Relaxed surfaces of Ba5Si8O21 (C2/c)

Miller indices refer to the conventional cell with roughly a = 32.7 Å, b = 4.7 Å, c = 13.9 Å, beta = 98.1°. A slab's termination, or an adsorbate's site, needn't be the most stable one. Unless it was free, the lattice is the bulk crystal's, which may come from another functional.

A (100) slab (10 Ba, 42 O and 16 Si atoms), relaxed in r2SCAN with the first 28 atoms held:
68
Lattice="4.7059 0 0 0 13.919 0 0 0 31.3575" pbc="T T F"
Si 2.01 0.46 13.353
Si 2.696 7.419 13.353
O 0.433 0.042 13.475
O 4.273 7.002 13.475
O 4.665 4.257 13.565
O 1.921 6.001 13.637
O 0.041 11.217 13.565
O 2.785 12.961 13.637
Si 0.364 5.702 14.069
Si 4.342 12.662 14.069
O 2.368 1.702 14.263
O 2.338 8.662 14.263
Ba 0 2.371 15.679
O 0.258 5.851 15.679
Ba 0 9.33 15.679
O 4.448 12.81 15.679
O 2.338 3.04 17.095
O 2.368 9.999 17.095
Si 0.364 5.999 17.288
Si 4.342 12.959 17.288
O 1.921 5.7 17.721
O 2.785 12.66 17.721
O 0.041 0.485 17.792
O 4.665 7.444 17.792
O 4.273 4.7 17.882
O 0.433 11.659 17.882
Si 2.696 4.282 18.005
Si 2.01 11.242 18.005
O 0.058 2.81 7.995
O 4.648 9.769 7.995
Ba 0.143 5.159 8.722
Ba 4.563 12.118 8.722
O 2.899 1.552 9.417
Si 4.446 2.139 9.387
O 1.807 8.511 9.417
Si 0.26 9.099 9.387
O 0.52 0.705 9.749
O 4.186 7.664 9.749
O 2.364 5.835 9.947
O 2.342 12.794 9.947
Si 2.057 0.431 10.218
Si 2.649 7.39 10.218
O 4.663 3.231 10.575
O 0.043 10.191 10.575
O 2.248 0.862 11.789
O 2.458 7.822 11.789
Ba 2.429 3.664 12.027
Ba 2.277 10.624 12.027
Ba 2.277 1.078 19.331
Ba 2.429 8.037 19.331
O 2.458 3.88 19.568
O 2.248 10.839 19.568
O 0.043 1.511 20.782
O 4.663 8.47 20.782
Si 2.649 4.311 21.14
Si 2.057 11.271 21.14
O 2.364 5.867 21.41
O 2.342 12.826 21.41
O 4.186 4.037 21.608
O 0.52 10.997 21.608
O 1.807 3.19 21.941
O 2.899 10.15 21.941
Si 0.26 2.603 21.971
Si 4.446 9.562 21.971
Ba 0.143 6.543 22.635
Ba 4.563 13.502 22.635
O 4.648 1.932 23.363
O 0.058 8.891 23.363
